Relaxed structures: Fm-3m YSe(100) on R-3 NaBiO3(0001)

5 cells of YSe(100) on 3 of NaBiO3(0001), with [001] along [1-210]; the film is strained by +1.0% and −2.8% in the plane and +0.4% along its normal. The learned potential PET-MAD placed the film on the substrate, for up to three pairs of terminations. DFT then relaxed up to 6 Å on each side of the interface, with the rest of the substrate held and the rest of the film rigid, and the same atoms of each slab alone.

The interface (24 Bi, 24 Na, 72 O, 25 Se and 25 Y atoms), relaxed in r2SCAN+rVV10:
170
Lattice="5.579 0 0 -2.7895 14.4947 0 0 0 48" pbc="T T F"
Na 2.788 4.829 6.933
Na -0.001 9.661 6.933
Na 2.788 14.492 6.933
O 3.466 0.036 7.661
O 1.089 1.809 7.662
O 3.814 2.981 7.661
O 0.677 4.868 7.661
O 3.879 6.64 7.662
O 1.025 7.812 7.661
O 3.466 9.699 7.661
O 1.089 11.472 7.662
O -1.765 12.644 7.661
Bi 0.001 3.22 8.756
Bi 2.79 8.052 8.756
Bi 0.001 12.884 8.756
Bi 2.79 1.61 8.927
Bi 0.001 6.442 8.927
Bi 2.79 11.273 8.927
O 4.574 1.847 10.031
O 1.691 3.036 10.032
O -0.684 4.776 10.033
O 1.785 6.679 10.031
O -1.099 7.868 10.032
O 2.106 9.608 10.033
O -1.005 11.51 10.031
O 1.691 12.699 10.032
O -0.684 14.439 10.033
Na 5.578 -0.001 11.05
Na 2.788 4.83 11.05
Na -0.001 9.662 11.05
Na 0 3.221 11.921
Na 2.789 8.053 11.921
Na 0 12.884 11.921
O 3.917 0.163 12.914
O 0.973 1.358 12.914
O 3.479 3.31 12.914
O 1.127 4.995 12.914
O 3.762 6.189 12.914
O 0.689 8.142 12.914
O -1.662 9.827 12.914
O 0.973 11.021 12.914
O -2.1 12.974 12.914
Bi 2.789 1.61 13.924
Bi 0 6.442 13.924
Bi 2.789 11.274 13.924
Bi 0 0 14.275
Bi 2.789 4.832 14.275
Bi 0 9.663 14.275
O 1.817 0.253 15.286
O 4.452 1.447 15.286
O 2.1 3.132 15.286
O -0.973 5.084 15.286
O 1.662 6.279 15.286
O -0.69 7.963 15.286
O 1.817 9.916 15.286
O -1.128 11.11 15.286
O 2.1 12.795 15.286
Na 0 3.221 16.278
Na 2.789 8.053 16.278
Na 0 12.884 16.278
Na 2.789 1.61 17.132
Na 0 6.442 17.132
Na 2.789 11.274 17.132
O 0.69 1.7 18.124
O 3.917 3.384 18.124
O 0.973 4.579 18.124
O 3.479 6.531 18.124
O 1.127 8.216 18.124
O 3.762 9.41 18.124
O 0.689 11.363 18.124
O -1.662 13.048 18.124
O 0.973 14.242 18.124
Bi 0 0 19.135
Bi 2.789 4.832 19.135
Bi 0 9.663 19.135
Bi 0 3.221 19.485
Bi 2.789 8.053 19.485
Bi 0 12.884 19.485
O 4.889 1.521 20.496
O 1.817 3.474 20.496
O 4.452 4.668 20.496
O 2.1 6.353 20.496
O -0.973 8.305 20.496
O 1.662 9.5 20.496
O -0.69 11.184 20.496
O 1.817 13.137 20.496
O -1.128 14.331 20.496
Na 0.01 6.429 21.344
Na 2.829 11.326 21.413
Na 2.751 1.516 21.56
Na 2.573 4.766 22.327
Na 2.724 14.465 22.321
Na -0.062 9.838 22.388
Bi -0.266 3.36 22.94
Bi 2.688 7.835 23.051
O 3.339 9.797 23.061
O 0.624 5.279 23.313
O 1.301 2.03 23.508
O 4.041 1.284 23.637
O -2.28 12.75 23.754
O 0.613 11.195 24.034
O 0.944 8.285 24.116
O 3.711 3.977 24.239
O 3.792 7.064 24.629
Bi 2.586 10.967 24.712
Bi -0.277 13.07 24.677
Bi 2.78 2.244 24.98
Na 5.462 0.347 25.206
Bi 0.147 6.578 25.249
Na 2.822 5.325 25.842
Na -0.194 9.901 25.827
O 1.978 0.564 25.962
O 1.604 3.45 26.177
O -1.181 12.073 26.332
O 4.269 1.934 26.55
O 1.552 13.302 26.573
O -0.357 7.972 27.079
O -0.951 5.007 27.16
O 1.749 10.401 27.257
O 2.335 7.092 27.352
Y 0.05 3.246 27.572
Y 3.291 0.281 27.662
Y 2.837 12.114 27.794
Y 4.074 6.644 28.332
Y 1.297 8.63 28.255
Se 0.542 0.427 28.886
Se -1.68 9.364 29.787
Se 3.317 2.533 29.866
Se 0.965 5.787 29.901
Se 0.495 12.726 29.934
Y 1.826 0.442 31.191
Y 4.061 3.275 32.286
Y -1.59 9.11 32.388
Y 1.217 12.065 32.398
Y 1.194 6.173 32.453
Se 4.282 0.42 32.844
Se 3.981 6.181 32.813
Se 1.2 9.13 32.788
Se -1.577 12.033 32.845
Se 1.265 3.225 32.851
Se 1.233 0.4 35.661
Y 4.022 0.4 35.661
Y 1.233 3.299 35.661
Se 4.022 3.299 35.661
Se 1.233 6.198 35.661
Y 4.022 6.198 35.661
Se -1.557 9.097 35.661
Y 1.233 9.097 35.661
Y -1.557 11.996 35.661
Se 1.233 11.996 35.661
Se 4.021 0.4 38.454
Se 1.231 3.299 38.454
Se 4.021 6.197 38.454
Se 1.231 9.097 38.454
Se -1.559 11.995 38.454
Y 1.232 0.398 38.617
Y 4.021 3.297 38.617
Y 1.232 6.196 38.617
Y -1.558 9.095 38.617
Y 1.232 11.994 38.617
Y 4.019 0.403 41.18
Y 1.23 3.302 41.18
Y 4.019 6.201 41.18
Y 1.23 9.1 41.18
Y -1.56 11.998 41.18
Se 1.229 0.403 41.603
Se 4.019 3.302 41.603
Se 1.229 6.201 41.603
Se -1.56 9.1 41.603
Se 1.229 11.998 41.603

The strained slab of Fm-3m YSe(100) alone (25 Se and 25 Y atoms), relaxed in r2SCAN+rVV10:
50
Lattice="5.579 0 0 -2.7895 14.4947 0 0 0 25.6" pbc="T T F"
Se 0.781 0.381 6.743
Se 3.571 3.28 6.743
Se 0.781 6.179 6.743
Se 3.571 9.077 6.743
Se 0.781 11.976 6.743
Y 3.571 0.381 7.245
Y 0.781 3.28 7.245
Y 3.571 6.179 7.245
Y 0.781 9.077 7.245
Y -2.008 11.976 7.245
Y 0.782 0.379 9.724
Y 3.571 3.278 9.724
Y 0.782 6.177 9.724
Y 3.571 9.076 9.724
Y 0.782 11.975 9.724
Se 3.571 0.379 10.006
Se 0.782 3.278 10.006
Se 3.571 6.177 10.006
Se 0.782 9.076 10.006
Se -2.008 11.975 10.006
Se 0.783 0.379 12.806
Y 3.572 0.379 12.806
Y 0.783 3.278 12.806
Se 3.572 3.278 12.806
Se 0.783 6.177 12.806
Y 3.572 6.177 12.806
Y 0.783 9.076 12.806
Se 3.572 9.076 12.806
Y -2.007 11.975 12.806
Se 0.783 11.975 12.806
Se 3.571 0.379 15.598
Se 0.781 3.277 15.598
Se 3.571 6.176 15.598
Se 0.781 9.075 15.598
Se -2.008 11.974 15.598
Y 0.782 0.377 15.761
Y 3.571 3.276 15.761
Y 0.782 6.175 15.761
Y 3.571 9.074 15.761
Y 0.782 11.973 15.761
Y 3.569 0.382 18.324
Y 0.78 3.281 18.324
Y 3.569 6.179 18.324
Y 0.78 9.079 18.324
Y -2.01 11.977 18.324
Se 0.779 0.382 18.747
Se 3.569 3.281 18.747
Se 0.779 6.179 18.747
Se 3.569 9.079 18.747
Se 0.779 11.977 18.747
